Relaxed surfaces of Y11Pd4Cd9 (Cmmm)

Miller indices refer to the conventional cell with roughly a = 14.7 Å, b = 22.1 Å, c = 3.7 Å. A slab's termination, or an adsorbate's site, needn't be the most stable one. Unless it was free, the lattice is the bulk crystal's, which may come from another functional.

A (010) slab (9 Cd, 4 Pd and 11 Y atoms), relaxed in r2SCAN with the first 9 atoms held:
24
Lattice="3.6237 0 0 0 14.628 0 0 0 24.8065" pbc="T T F"
Y 0 7.314 10.558
Pd 1.812 5.118 11.221
Pd 1.812 9.51 11.221
Cd 1.812 2.1 11.854
Cd 1.812 12.528 11.854
Y 0 0 13.419
Y 0 4.435 13.419
Cd 1.812 7.314 13.419
Y 0 10.193 13.419
Cd 1.812 1.585 7.842
Cd 1.812 13.043 7.842
Cd 1.812 5.838 8.225
Cd 1.812 8.79 8.225
Y 0 3.577 9.623
Y 0 11.051 9.623
Y 0 0 9.924
Cd 1.812 2.081 15.023
Cd 1.812 12.547 15.023
Pd 1.812 5.103 15.655
Pd 1.812 9.525 15.655
Y 0 7.314 16.13
Y 0 0 16.857
Y 0 3.613 17.128
Y 0 11.015 17.128

A (010) slab (18 Cd, 8 Pd and 22 Y atoms), relaxed in r2SCAN with the first 20 atoms held:
48
Lattice="3.6237 0 0 0 29.256 0 0 0 26.2856" pbc="T T F"
Pd 1.812 5.118 11.221
Pd 1.812 9.51 11.221
Pd 1.812 19.746 11.221
Pd 1.812 24.138 11.221
Cd 1.812 2.1 11.854
Cd 1.812 12.528 11.854
Cd 1.812 16.728 11.854
Cd 1.812 27.156 11.854
Y 0 0 13.419
Y 0 4.435 13.419
Cd 1.812 7.314 13.419
Y 0 10.193 13.419
Y 0 14.628 13.419
Y 0 19.063 13.419
Cd 1.812 21.942 13.419
Y 0 24.821 13.419
Cd 1.812 2.1 14.985
Cd 1.812 12.528 14.985
Cd 1.812 16.728 14.985
Cd 1.812 27.156 14.985
Cd 1.812 1.585 7.827
Cd 1.812 27.681 7.827
Cd 1.812 5.8 8.255
Cd 1.812 8.697 8.306
Cd 1.812 20.563 8.31
Cd 1.812 23.454 8.266
Y 0 3.551 9.619
Y 0 25.706 9.615
Y 0 11.027 9.687
Y 0 18.231 9.679
Y 0 0.001 9.931
Y 0 14.634 10.078
Y 0 7.295 10.664
Y 0 21.959 10.68
Pd 1.812 9.515 15.648
Pd 1.812 19.684 15.611
Pd 1.812 24.223 15.626
Pd 1.812 5.101 15.656
Y 0 7.308 16.13
Y 0 21.952 16.13
Y 0 0.043 16.813
Y 0 14.589 16.78
Y 0 3.614 17.125
Y 0 11.005 17.103
Y 0 18.18 17.18
Y 0 25.73 17.196
Cd 1.812 20.505 18.499
Cd 1.812 23.366 18.488

A (110) slab (18 Cd, 8 Pd and 22 Y atoms), relaxed in r2SCAN:
48
Lattice="3.6237 0 0 0 26.3953 0 0 0 27.4762" pbc="T T F"
Y 0 26.125 7.808
Y 0 21.183 8.536
Y 0 7.945 8.578
Cd 1.812 23.782 8.568
Cd 1.812 10.709 8.696
Cd 1.812 18.806 9.578
Y 0 2.992 9.679
Cd 1.812 5.588 9.66
Y 0 16.222 9.651
Cd 1.812 13.329 10.106
Cd 1.812 0.171 10.286
Pd 1.812 8.444 10.632
Pd 1.812 21.672 10.633
Y 0 10.676 11.404
Y 0 23.896 11.375
Cd 1.812 17.178 12.103
Cd 1.812 3.935 12.188
Y 0 6.78 12.225
Y 0 20.003 12.197
Y 0 14.332 12.594
Y 0 1.149 12.729
Pd 1.812 12.213 13.081
Pd 1.812 25.39 13.129
Cd 1.812 9.144 13.738
Cd 1.812 22.342 13.738
Pd 1.812 19.294 14.347
Pd 1.812 6.076 14.395
Y 0 17.14 14.748
Y 0 3.956 14.882
Y 0 11.509 15.251
Cd 1.812 14.354 15.288
Y 0 24.681 15.279
Cd 1.812 1.11 15.373
Y 0 7.613 16.072
Y 0 20.788 16.101
Pd 1.812 9.845 16.844
Pd 1.812 23.012 16.843
Cd 1.812 18.118 17.191
Cd 1.812 4.96 17.37
Y 0 2.067 17.825
Cd 1.812 12.701 17.817
Y 0 15.296 17.797
Cd 1.812 25.878 17.898
Cd 1.812 7.579 18.78
Y 0 10.344 18.898
Cd 1.812 20.902 18.908
Y 0 23.501 18.94
Y 0 18.559 19.668

A (100) slab (18 Cd, 8 Pd and 22 Y atoms), relaxed in r2SCAN:
48
Lattice="3.6237 0 0 0 21.9712 0 0 0 30.1041" pbc="T T F"
Y 0 3.76 7.806
Y 0 18.212 7.806
Y 0 0 8.781
Pd 1.812 2.237 9.188
Pd 1.812 19.734 9.188
Cd 1.812 9.04 9.386
Cd 1.812 12.932 9.386
Cd 1.812 5.229 9.919
Cd 1.812 16.742 9.919
Y 0 10.986 11.202
Y 0 7.354 11.384
Y 0 14.617 11.384
Cd 1.812 0 11.527
Y 0 2.808 11.453
Y 0 19.164 11.453
Cd 1.812 5.189 12.963
Cd 1.812 16.782 12.963
Cd 1.812 9.431 13.374
Cd 1.812 12.54 13.374
Pd 1.812 2.193 13.677
Pd 1.812 19.778 13.677
Y 0 0 14.365
Y 0 7.252 14.911
Y 0 14.719 14.911
Y 0 3.733 15.193
Y 0 18.238 15.193
Y 0 10.986 15.739
Pd 1.812 8.792 16.427
Pd 1.812 13.179 16.427
Cd 1.812 1.554 16.73
Cd 1.812 20.417 16.73
Cd 1.812 5.797 17.141
Cd 1.812 16.175 17.141
Cd 1.812 10.986 18.577
Y 0 3.631 18.72
Y 0 8.178 18.651
Y 0 13.793 18.651
Y 0 18.34 18.72
Y 0 0 18.902
Cd 1.812 5.757 20.185
Cd 1.812 16.214 20.185
Cd 1.812 1.946 20.718
Cd 1.812 20.025 20.718
Pd 1.812 8.749 20.916
Pd 1.812 13.223 20.916
Y 0 10.986 21.323
Y 0 7.226 22.298
Y 0 14.745 22.298

A (120) slab (27 Cd, 12 Pd and 33 Y atoms), relaxed in r2SCAN with the first 34 atoms held:
72
Lattice="3.6237 0 0 0 36.5876 0 0 0 30.2384" pbc="T T F"
Pd 1.812 6.284 12.042
Y 0 21.989 12.251
Y 0 27.688 12.456
Cd 1.812 24.881 12.606
Y 0 4.13 12.831
Y 0 31.709 13.015
Cd 1.812 10.958 13.24
Y 0 8.151 13.39
Y 0 13.85 13.595
Pd 1.812 29.555 13.804
Cd 1.812 34.343 13.982
Y 0 19.044 14.274
Y 0 0.61 14.38
Cd 1.812 16.381 14.424
Pd 1.812 2.772 14.68
Cd 1.812 5.848 15.119
Cd 1.812 21.523 15.128
Y 0 24.142 15.119
Cd 1.812 26.761 15.11
Pd 1.812 8.925 15.558
Cd 1.812 31.903 15.814
Y 0 11.087 15.859
Y 0 29.24 15.964
Cd 1.812 13.942 16.256
Pd 1.812 18.73 16.434
Y 0 34.434 16.644
Y 0 3.546 16.848
Cd 1.812 0.739 16.998
Y 0 16.575 17.223
Y 0 7.567 17.407
Cd 1.812 23.403 17.632
Y 0 20.596 17.782
Y 0 26.296 17.987
Pd 1.812 5.413 18.196
Pd 1.812 30.473 7.759
Y 0 28.507 8.697
Cd 1.812 35.253 8.871
Y 0 32.205 9.158
Y 0 1.505 9.256
Cd 1.812 21.995 9.727
Y 0 6.559 9.874
Y 0 24.801 9.924
Cd 1.812 3.965 10.03
Pd 1.812 26.936 10.265
Y 0 11.539 10.694
Cd 1.812 8.998 10.753
Cd 1.812 30.03 10.883
Cd 1.812 14.2 10.984
Pd 1.812 33.094 11.156
Y 0 35.273 11.437
Cd 1.812 19.473 11.472
Y 0 16.803 11.56
Cd 1.812 1.499 11.86
Cd 1.812 10.198 18.378
Y 0 31.482 18.679
Y 0 13.012 18.802
Cd 1.812 28.811 18.767
Pd 1.812 15.19 19.082
Cd 1.812 34.084 19.255
Cd 1.812 18.255 19.355
Y 0 0.158 19.544
Cd 1.812 2.698 19.485
Pd 1.812 21.349 19.973
Cd 1.812 7.732 20.209
Y 0 23.483 20.314
Y 0 5.138 20.365
Cd 1.812 26.289 20.511
Y 0 10.192 20.982
Y 0 16.079 21.081
Cd 1.812 13.032 21.367
Y 0 19.777 21.541
Pd 1.812 17.811 22.479

A (230) slab (45 Cd, 20 Pd and 55 Y atoms), relaxed in r2SCAN with the first 30 atoms held:
120
Lattice="3.6237 0 0 0 62.1027 0 0 0 26.7817" pbc="T T F"
Pd 1.812 5.172 11.323
Y 0 29.027 11.369
Y 0 33.086 11.353
Y 0 16.075 12.841
Y 0 20.135 12.825
Pd 1.812 43.989 12.871
Cd 1.812 2.592 13.011
Cd 1.812 7.781 12.981
Y 0 51.699 13.338
Y 0 56.936 13.275
Y 0 0 13.391
Y 0 10.404 13.444
Cd 1.812 13.317 13.386
Cd 1.812 22.879 13.41
Y 0 25.761 13.4
Pd 1.812 27.944 13.391
Cd 1.812 31.051 13.391
Pd 1.812 34.159 13.391
Y 0 36.342 13.382
Cd 1.812 39.224 13.372
Cd 1.812 48.785 13.395
Y 0 5.166 13.506
Cd 1.812 54.321 13.801
Cd 1.812 59.511 13.77
Pd 1.812 18.114 13.911
Y 0 46.028 13.941
Y 0 41.968 13.957
Y 0 29.017 15.428
Y 0 33.076 15.413
Pd 1.812 56.931 15.458
Pd 1.812 18.104 7.798
Y 0 52.316 7.931
Y 0 56.467 7.887
Cd 1.812 44.071 8.014
Y 0 0.007 8.147
Y 0 10.278 8.145
Y 0 30.996 8.053
Cd 1.812 38.73 8.133
Cd 1.812 13.21 8.235
Cd 1.812 23 8.226
Y 0 25.877 8.207
Y 0 36.06 8.176
Cd 1.812 49.5 8.169
Cd 1.812 59.292 8.21
Pd 1.812 2.209 8.338
Pd 1.812 8.092 8.328
Y 0 41.378 8.308
Y 0 46.755 8.296
Cd 1.812 5.146 8.416
Cd 1.812 28.438 8.606
Cd 1.812 33.545 8.606
Pd 1.812 54.398 8.717
Y 0 16.204 8.931
Y 0 20.015 8.93
Pd 1.812 31.027 10.199
Y 0 3.009 10.366
Y 0 7.297 10.354
Cd 1.812 51.808 10.519
Cd 1.812 56.998 10.462
Y 0 43.998 10.701
Cd 1.812 0.28 10.755
Cd 1.812 10.019 10.781
Y 0 12.783 10.761
Pd 1.812 15.009 10.78
Pd 1.812 21.201 10.784
Y 0 23.406 10.763
Cd 1.812 26.273 10.782
Cd 1.812 35.837 10.769
Y 0 38.732 10.785
Y 0 49.204 10.797
Cd 1.812 18.103 10.906
Y 0 54.376 10.943
Y 0 59.618 10.851
Cd 1.812 41.361 11.148
Cd 1.812 46.602 11.145
Cd 1.812 15.5 15.637
Cd 1.812 20.741 15.634
Y 0 7.727 15.839
Y 0 2.484 15.931
Cd 1.812 43.999 15.876
Y 0 12.899 15.985
Y 0 23.371 15.997
Cd 1.812 26.266 16.013
Cd 1.812 35.829 15.999
Y 0 38.697 16.019
Pd 1.812 40.902 15.998
Pd 1.812 47.093 16.001
Y 0 49.32 16.02
Cd 1.812 52.084 16.001
Cd 1.812 61.822 16.027
Y 0 18.104 16.081
Cd 1.812 5.104 16.32
Cd 1.812 10.295 16.263
Y 0 54.806 16.427
Y 0 59.094 16.416
Pd 1.812 31.076 16.582
Y 0 42.087 17.851
Y 0 45.899 17.851
Pd 1.812 7.705 18.065
Cd 1.812 28.557 18.176
Cd 1.812 33.665 18.176
Cd 1.812 56.957 18.366
Pd 1.812 59.894 18.444
Y 0 15.348 18.485
Y 0 20.725 18.474
Cd 1.812 48.893 18.547
Pd 1.812 54.011 18.454
Cd 1.812 2.811 18.572
Cd 1.812 12.602 18.612
Cd 1.812 23.372 18.649
Y 0 26.042 18.606
Y 0 36.226 18.575
Cd 1.812 39.103 18.556
Y 0 51.824 18.637
Y 0 62.096 18.634
Y 0 31.107 18.729
Cd 1.812 18.032 18.768
Y 0 5.636 18.895
Y 0 9.787 18.85
Pd 1.812 43.998 18.983

A (130) slab (18 Cd, 8 Pd and 22 Y atoms), relaxed in r2SCAN with the first 22 atoms held:
48
Lattice="3.6237 0 0 0 24.5384 0 0 0 30.1453" pbc="T T F"
Pd 1.812 16.672 12.014
Cd 1.812 0.445 12.063
Y 0 3.228 12.93
Cd 1.812 19.62 12.997
Y 0 11.475 13.065
Cd 1.812 14.257 13.931
Pd 1.812 22.569 13.98
Cd 1.812 5.569 14.199
Y 0 17.046 14.286
Y 0 8.216 14.528
Y 0 0.104 14.662
Cd 1.812 2.841 15.565
Y 0 20.901 15.556
Cd 1.812 10.502 15.812
Pd 1.812 18.641 15.947
Y 0 13.08 16.272
Pd 1.812 7.52 16.597
Cd 1.812 15.659 16.732
Y 0 5.259 16.987
Cd 1.812 23.32 16.979
Y 0 1.518 17.881
Y 0 17.945 18.015
Cd 1.812 18.753 7.755
Y 0 21.432 7.96
Cd 1.812 16.136 9.041
Cd 1.812 23.581 9.327
Y 0 1.527 9.659
Pd 1.812 20.689 9.988
Cd 1.812 4.072 10.435
Cd 1.812 11.948 10.545
Y 0 18.429 10.527
Y 0 14.587 11.261
Y 0 6.511 11.455
Y 0 22.163 11.747
Cd 1.812 9.143 11.853
Y 0 9.133 18.271
Cd 1.812 20.583 18.333
Pd 1.812 3.588 18.577
Cd 1.812 11.912 18.654
Y 0 14.571 19.327
Cd 1.812 6.545 19.384
Y 0 22.873 19.537
Cd 1.812 1.063 20.414
Pd 1.812 9.466 20.569
Y 0 4.097 20.704
Y 0 11.463 21.236
Y 0 7.63 21.823
Pd 1.812 5.53 22.411

A (010) slab (18 Cd, 8 Pd and 22 Y atoms), relaxed in r2SCAN:
48
Lattice="3.6237 0 0 0 29.256 0 0 0 26.8388" pbc="T T F"
Cd 1.812 1.571 7.85
Cd 1.812 27.762 7.839
Cd 1.812 5.814 8.281
Cd 1.812 8.693 8.287
Y 0 3.557 9.622
Y 0 11.032 9.61
Y 0 25.623 9.574
Y 0 18.284 9.756
Y 0 29.24 9.932
Y 0 14.694 10.031
Y 0 7.283 10.674
Y 0 21.954 10.729
Pd 1.812 24.16 11.143
Pd 1.812 9.547 11.176
Pd 1.812 19.755 11.236
Pd 1.812 5.056 11.255
Cd 1.812 12.556 11.72
Cd 1.812 2.116 11.846
Cd 1.812 16.743 11.839
Cd 1.812 27.124 11.784
Y 0 0 13.419
Cd 1.812 7.295 13.411
Y 0 10.186 13.369
Y 0 14.628 13.419
Cd 1.812 21.961 13.428
Y 0 24.834 13.379
Y 0 4.422 13.46
Y 0 19.07 13.47
Cd 1.812 12.513 15
Cd 1.812 27.14 14.993
Cd 1.812 2.132 15.055
Cd 1.812 16.7 15.119
Pd 1.812 9.501 15.603
Pd 1.812 24.2 15.583
Pd 1.812 5.096 15.696
Pd 1.812 19.709 15.663
Y 0 7.302 16.11
Y 0 21.973 16.164
Y 0 14.562 16.808
Y 0 0.016 16.907
Y 0 10.972 17.083
Y 0 18.224 17.229
Y 0 25.699 17.217
Y 0 3.633 17.265
Cd 1.812 20.563 18.552
Cd 1.812 23.442 18.557
Cd 1.812 1.494 19
Cd 1.812 27.685 18.989
